Relaxed point defects in Sc3Ge2 (P4/mbm)

Each is one defect in a periodic cell, named by the atoms that it adds and removes. Nearby atoms may have rearranged, and its site needn't be the most stable one. Unless it was free, the lattice is the bulk crystal's, which may come from another functional.

One interstitial Be atom (BeGe8Sc12, net moment 0.3 μB), relaxed in r2SCAN with the lattice free:
21
Lattice="-0.0001 0 -8.0219 -7.1791 -0.2841 20.0548 0.2839 7.1794 -20.0547" pbc="T T T"
Sc -1.881 6.075 -18.091
Ge -0.796 4.438 -16.165
Sc -2.059 5.831 -14.08
Ge -4.083 6.231 -12.157
Ge -0.796 4.438 -11.996
Sc -1.076 2.344 -10.069
Be -4.473 5.841 -10.069
Ge -4.083 6.231 -7.982
Sc -1.189 2.231 -6.058
Sc -3.515 3.571 -3.845
Sc -6.743 6.799 -3.845
Sc -6.18 4.135 -2.047
Sc -3.515 3.571 -0.25
Sc -6.743 6.799 -0.25
Ge -2.47 0.949 -0.12
Sc -4.523 1.254 1.963
Sc -5.717 4.597 1.963
Ge -6.161 2.339 3.89
Ge -2.47 0.949 4.047
Sc -4.767 1.076 5.974
Ge -6.161 2.339 8.059
